Relaxed structures: P63/mmc Tc(10-10) on P6/mmm LaCu2(10-11)

4 cells of Tc(10-10) on 2 of LaCu2(10-11), with [0001] along [1-210]; the film is strained by −2.1% and −2.2% in the plane and +2.6% along its normal. The learned potential PET-MAD placed the film on the substrate, for up to three pairs of terminations. DFT then relaxed up to 6 Å on each side of the interface, with the rest of the substrate held and the rest of the film rigid, and the same atoms of each slab alone.

The interface (Cu20La10Tc40), relaxed in r2SCAN+rVV10:
70
Lattice="4.2833 0 0 0 10.6897 0 0 0 38.4" pbc="T T F"
Cu 2.134 2.304 7.562
Cu 4.276 7.649 7.562
La 4.278 0.132 7.685
La 2.136 5.477 7.685
Cu 4.276 3.255 8.182
Cu 2.134 8.599 8.182
Cu 0.002 5.208 9.768
Cu 2.143 10.553 9.768
La 2.142 2.937 10.401
La 0 8.282 10.401
Cu 0.002 0.725 10.7
Cu 2.143 6.07 10.7
Cu 0 2.439 12.524
Cu 2.142 7.784 12.524
La 2.142 0.196 12.969
La 0 5.541 12.969
Cu 2.142 3.297 13.414
Cu 0 8.642 13.414
Cu 2.142 5.113 15.123
Cu 0 10.483 15.087
La 0 2.864 15.539
La 2.143 8.161 15.662
Cu 2.142 0.743 16.08
Cu 0.001 6.006 16.056
La 0.001 10.478 18.023
Cu 0.002 7.493 18.062
La 2.144 5.193 18.259
Cu 0.002 2.86 18.352
Cu 2.144 1.862 18.866
Cu 2.144 8.328 19.001
Tc 0.003 1.311 20.547
Tc 0.003 6.63 20.496
Tc 0.003 3.985 20.558
Tc 0.003 9.21 20.553
Tc 2.144 10.624 21.288
Tc 2.144 2.629 21.403
Tc 2.145 5.27 21.437
Tc 2.144 7.906 21.475
Tc 0.003 2.597 22.904
Tc 0.003 5.285 22.921
Tc 0.003 7.969 22.918
Tc 0.003 10.628 22.86
Tc 2.145 1.254 23.733
Tc 2.145 3.94 23.774
Tc 2.145 6.616 23.796
Tc 2.144 9.321 23.752
Tc 0.003 1.265 25.303
Tc 0.003 3.939 25.326
Tc 0.003 6.608 25.337
Tc 0.003 9.287 25.311
Tc 2.146 2.606 26.16
Tc 2.146 5.278 26.16
Tc 2.146 7.951 26.16
Tc 2.146 10.623 26.16
Tc 0.001 2.598 27.757
Tc 0.001 5.271 27.757
Tc 0.001 7.943 27.757
Tc 0.001 10.616 27.757
Tc 2.146 1.264 28.616
Tc 2.146 3.936 28.616
Tc 2.146 6.609 28.616
Tc 2.146 9.281 28.616
Tc 0.001 1.265 30.153
Tc 0.001 3.937 30.153
Tc 0.001 6.609 30.153
Tc 0.001 9.282 30.153
Tc 2.144 2.596 30.901
Tc 2.144 5.268 30.901
Tc 2.144 7.941 30.901
Tc 2.144 10.613 30.901

The strained slab of P63/mmc Tc(10-10) alone (Tc40), relaxed in r2SCAN+rVV10:
40
Lattice="4.2833 0 0 0 10.6897 0 0 0 24" pbc="T T F"
Tc 0.005 1.288 6.903
Tc 0.004 3.961 6.902
Tc 0.005 6.633 6.903
Tc 0.005 9.306 6.903
Tc 2.146 2.628 7.632
Tc 2.146 5.301 7.632
Tc 2.146 7.973 7.632
Tc 2.146 10.646 7.632
Tc 0.005 2.622 9.173
Tc 0.005 5.295 9.173
Tc 0.005 7.967 9.173
Tc 0.005 10.64 9.173
Tc 2.146 1.288 10.01
Tc 2.146 3.961 10.009
Tc 2.146 6.633 10.01
Tc 2.146 9.305 10.01
Tc 0.004 1.288 11.594
Tc 0.005 3.96 11.594
Tc 0.004 6.633 11.594
Tc 0.004 9.305 11.594
Tc 2.147 2.627 12.416
Tc 2.147 5.299 12.416
Tc 2.147 7.971 12.416
Tc 2.147 10.644 12.416
Tc 0.002 2.619 14.013
Tc 0.002 5.291 14.013
Tc 0.002 7.964 14.013
Tc 0.002 10.636 14.013
Tc 2.148 1.285 14.872
Tc 2.148 3.957 14.872
Tc 2.148 6.629 14.872
Tc 2.148 9.302 14.872
Tc 0.002 1.285 16.409
Tc 0.002 3.958 16.409
Tc 0.002 6.63 16.409
Tc 0.002 9.303 16.409
Tc 2.145 2.617 17.157
Tc 2.145 5.289 17.157
Tc 2.145 7.961 17.157
Tc 2.145 10.634 17.157
